Relaxed point defects in V2Si4O11 (P-1)

Each is one defect in a periodic cell, named by the atoms that it adds and removes. Nearby atoms may have rearranged, and its site needn't be the most stable one. Unless it was free, the lattice is the bulk crystal's, which may come from another functional.

One Si vacancy (O66Si23V12), relaxed in r2SCAN+U:
101
Lattice="-3.4138 -5.1632 -8.0538 -8.6058 6.8718 0.0524 -8.5424 15.8285 -8.0556" pbc="T T T"
O -13.592 12.059 -15.732
V -15.207 13.045 -15.195
O -16.962 14.496 -15.008
O -11.447 10.04 -14.31
Si -12.072 8.601 -13.878
Si -16.84 15.64 -13.798
O -11.959 13.042 -13.484
O -15.326 15.84 -13.409
O -9.982 6.151 -13.327
O -15.255 12.898 -13.339
O -11.564 8.095 -12.435
O -17.579 15.204 -12.447
Si -11.822 14.14 -12.319
Si -10.181 7.316 -12.167
Si -15.316 12.253 -11.898
O -9.842 11.336 -11.801
O -7.998 4.436 -11.677
O -14.002 11.373 -11.564
O -13.83 6.362 -10.876
O -11.774 13.469 -10.848
O -10.255 3.649 -10.73
O -10.164 6.676 -10.732
O -15.46 13.405 -10.7
O -17.472 20.109 -10.625
O -13.782 17.3 -10.466
Si -8.741 3.912 -10.355
V -10.653 12.157 -10.408
Si -15.294 17.792 -10.259
O -11.887 10.841 -10.072
Si -13.469 10.89 -10.11
O -16.393 16.657 -9.887
O -8.121 2.522 -9.808
O -14.071 9.421 -9.699
O -11.519 16.389 -9.729
O -11.957 4.99 -9.16
V -5.162 -0.535 -9.082
O -8.623 5.019 -9.106
V -6.893 6.505 -9.019
O -14.105 11.912 -8.987
O -15.255 18.885 -8.997
Si -6.807 2.182 -8.921
V -10.309 6.422 -8.931
Si -10.115 16.142 -8.934
V -8.389 13.391 -8.807
O -9.972 12.057 -8.667
O -6.778 0.578 -8.64
O -8.466 7.584 -8.621
Si -8.463 9.228 -8.562
O -11.989 7.425 -8.505
O -9.741 14.681 -8.476
O -14.347 14.685 -8.44
O -9.995 9.562 -8.208
O -6.92 3.189 -7.615
O -10.31 3.069 -7.493
O -7.567 9.929 -7.413
O -12.312 9.995 -7.442
V -10.762 11.028 -7.306
O -13.596 17.073 -7.319
V -11.922 4.208 -7.192
Si -12.085 8.406 -7.203
O -5.109 -1.306 -7.076
Si -10.251 1.477 -7.149
V -8.532 4.283 -7.141
V -5.298 4.39 -7.121
Si -13.774 15.451 -7.133
O -10.15 5.671 -7.008
O -6.953 5.787 -6.994
O -12.158 12.41 -7.027
O -8.064 12.711 -6.942
V -15.136 18.205 -6.949
O -12.29 14.999 -6.673
O -4.849 1.177 -6.478
O -8.872 1.205 -6.33
O -10.915 8.027 -6.158
O -6.127 8.13 -5.959
Si -11.81 13.618 -5.977
Si -5.291 -0.217 -5.82
Si -10.026 6.758 -5.743
Si -7.03 6.833 -5.683
O -10.241 13.787 -5.746
O -8.547 7.295 -5.54
O -10.447 10.855 -5.53
O -8.549 4.105 -5.312
O -5.088 4.146 -5.305
O -12.543 13.265 -4.572
O -4.5 -0.647 -4.49
O -10.535 6.071 -4.391
O -6.532 6.121 -4.337
Si -5.114 5.316 -4.198
Si -10.443 10.371 -3.959
Si -8.606 3.368 -3.903
O -9.054 9.559 -3.731
O -3.05 2.463 -3.604
O -7.209 2.615 -3.603
O -5.027 4.765 -2.704
Si -8.378 9.063 -2.364
Si -3.703 1.901 -2.234
O -9.002 7.693 -1.827
O -3.534 3.077 -1.04
V -5.125 4.53 -0.896
O -6.748 5.639 -0.395

One O vacancy (O65Si24V12), relaxed in r2SCAN+U:
101
Lattice="-3.4138 -5.1632 -8.0538 -8.6058 6.8718 0.0524 -8.5424 15.8285 -8.0556" pbc="T T T"
V -15.376 13.012 -15.148
O -16.978 14.377 -15.011
O -11.622 10.061 -14.491
O -17.618 16.782 -14.17
Si -12.134 8.645 -13.864
Si -16.85 15.436 -13.724
O -15.345 15.835 -13.431
O -15.273 12.766 -13.339
O -11.34 8.231 -12.543
O -17.416 14.745 -12.396
Si -10.223 7.085 -12.223
Si -15.436 12.219 -11.851
O -8.225 4.527 -11.685
O -9.957 11.539 -11.712
O -16.02 18.159 -11.573
O -14.298 11.095 -11.533
Si -11.826 15.036 -11.495
O -13.67 6.417 -10.75
O -10.346 6.495 -10.757
O -15.306 13.358 -10.717
O -12.071 13.704 -10.736
O -10.291 3.44 -10.613
O -12.015 10.51 -10.561
Si -10.491 10.871 -10.353
Si -8.786 3.856 -10.341
Si -13.543 10.681 -10.188
Si -15.27 17.719 -10.239
O -8.032 2.501 -9.886
O -9.764 9.491 -9.911
O -14.034 9.275 -9.554
O -15.768 16.31 -9.628
O -11.974 4.867 -9.084
O -8.662 4.931 -9.073
O -10.289 11.93 -9.091
V -6.883 6.397 -8.953
O -13.744 11.828 -9
V -8.604 13.344 -8.973
Si -10.264 16.056 -8.998
O -15.435 18.842 -9.023
V -5.136 -0.668 -8.938
Si -6.838 2.07 -8.874
V -10.334 6.296 -8.933
Si -8.548 9.098 -8.915
V -12.066 13.255 -8.861
O -10.259 14.489 -8.671
O -6.906 0.479 -8.584
O -8.559 7.503 -8.62
O -11.895 7.391 -8.448
O -13.741 14.412 -8.426
O -10.475 17.075 -7.776
O -6.914 3.096 -7.595
O -8.607 10.102 -7.624
O -10.183 2.972 -7.425
O -11.975 10.009 -7.45
O -13.716 16.986 -7.41
V -11.96 4.146 -7.151
Si -12.013 8.409 -7.184
Si -10.262 1.398 -7.125
V -8.481 4.178 -7.122
V -13.633 11.117 -7.058
V -10.203 11.202 -7.132
Si -13.734 15.378 -7.125
V -15.379 18.082 -7.078
O -6.823 5.658 -7.004
O -8.549 12.671 -7.017
O -5.091 -1.383 -6.867
O -10.223 5.563 -6.935
O -11.907 12.52 -6.905
O -4.828 1.214 -6.526
O -6.468 8.193 -6.333
O -12.46 14.996 -6.2
O -10.828 8.016 -6.149
Si -5.283 -0.152 -5.783
Si -7.018 6.774 -5.782
Si -10.053 6.667 -5.72
Si -11.758 13.63 -5.68
O -8.545 7.056 -5.491
O -10.242 14.022 -5.434
O -8.525 4.032 -5.288
O -5.21 4.112 -5.302
O -10.196 11.02 -5.319
O -6.965 11.13 -5.328
O -4.463 -0.307 -4.403
O -6.322 6.293 -4.429
O -10.574 6.087 -4.306
O -12.372 13.018 -4.334
Si -5.109 5.243 -4.149
Si -8.641 3.436 -3.827
Si -10.31 10.469 -3.836
O -3.082 2.691 -3.704
O -9.15 9.352 -3.566
O -8.497 4.559 -2.669
O -5.188 4.618 -2.686
O -5.199 1.64 -2.547
Si -3.704 2.093 -2.376
O -2.97 0.499 -2.167
Si -8.392 8.91 -2.237
O -8.989 7.507 -1.666
O -3.486 3.01 -1.048
V -5.224 4.489 -0.854
O -6.797 5.542 -0.357

One V vacancy (O66Si24V11, net moment 3 μB), relaxed in r2SCAN+U:
101
Lattice="-3.4138 -5.1632 -8.0538 -8.6058 6.8718 0.0524 -8.5424 15.8285 -8.0556" pbc="T T T"
O -13.631 11.98 -15.684
V -15.267 12.969 -15.166
O -17.04 14.427 -14.99
O -11.464 9.922 -14.259
Si -12.171 8.5 -13.915
Si -16.9 15.563 -13.777
O -11.991 12.915 -13.451
O -15.388 15.727 -13.357
O -15.344 12.817 -13.318
O -11.675 7.941 -12.488
O -13.117 15.005 -12.47
O -17.697 15.146 -12.45
Si -11.855 14.002 -12.272
Si -10.271 7.216 -12.18
Si -15.407 12.17 -11.879
O -8.097 4.364 -11.661
O -14.102 11.268 -11.561
O -9.889 11.633 -11.623
O -11.741 13.314 -10.816
O -10.313 3.516 -10.679
O -10.247 6.602 -10.73
O -15.53 13.317 -10.682
O -13.825 17.22 -10.485
Si -10.898 11.972 -10.392
Si -8.803 3.822 -10.326
Si -15.339 17.69 -10.276
O -11.949 10.766 -10.191
Si -13.553 10.798 -10.112
O -16.395 16.521 -9.928
O -8.153 2.449 -9.78
O -14.108 9.327 -9.679
O -11.61 16.275 -9.633
O -11.964 4.919 -9.116
O -8.687 4.939 -9.084
V -5.133 -0.551 -9.005
V -6.935 6.429 -8.995
O -14.134 11.832 -8.991
O -10.039 12.14 -9.022
O -15.325 18.792 -9.008
Si -6.848 2.105 -8.882
V -10.351 6.354 -8.91
V -8.453 13.379 -8.931
Si -10.169 16.102 -8.902
O -6.834 0.513 -8.571
O -8.519 7.499 -8.618
Si -8.523 9.144 -8.614
O -9.697 14.638 -8.469
O -12.043 7.348 -8.421
O -14.394 14.607 -8.433
O -10.033 9.55 -8.336
O -6.948 3.135 -7.594
O -10.358 2.986 -7.465
O -7.632 9.846 -7.451
O -12.358 9.926 -7.433
V -10.694 11.012 -7.291
O -13.673 17.01 -7.323
V -11.952 4.15 -7.153
Si -10.301 1.397 -7.115
V -8.546 4.221 -7.128
V -5.275 4.34 -7.098
Si -12.139 8.374 -7.126
O -8.294 12.611 -7.066
Si -13.844 15.387 -7.123
O -5.162 -1.395 -7.025
O -10.198 5.601 -6.981
O -6.994 5.731 -6.989
O -12.204 12.38 -7.04
V -15.212 18.118 -6.992
O -12.362 14.956 -6.653
O -4.862 1.071 -6.358
O -8.905 1.138 -6.322
O -10.913 7.99 -6.146
O -6.204 8.078 -5.955
Si -11.885 13.56 -5.969
Si -5.34 -0.33 -5.743
Si -10.078 6.691 -5.715
Si -7.08 6.765 -5.667
O -10.324 13.797 -5.748
O -8.597 7.206 -5.487
O -10.559 10.851 -5.401
O -8.562 4.104 -5.285
O -5.138 4.07 -5.274
O -6.655 11.249 -5.316
O -12.597 13.216 -4.553
O -10.606 5.987 -4.372
O -6.565 6.059 -4.327
Si -5.15 5.251 -4.181
Si -10.495 10.326 -3.899
Si -8.57 3.462 -3.842
O -9.06 9.571 -3.692
O -7.287 2.519 -3.606
O -3.034 2.342 -3.514
O -5.081 4.709 -2.678
O -10.537 11.437 -2.704
O -8.462 4.528 -2.55
Si -8.424 9.016 -2.34
Si -3.75 1.801 -2.181
O -9.12 7.662 -1.843
O -3.63 2.974 -0.984
V -5.151 4.44 -0.879
O -6.848 5.527 -0.348
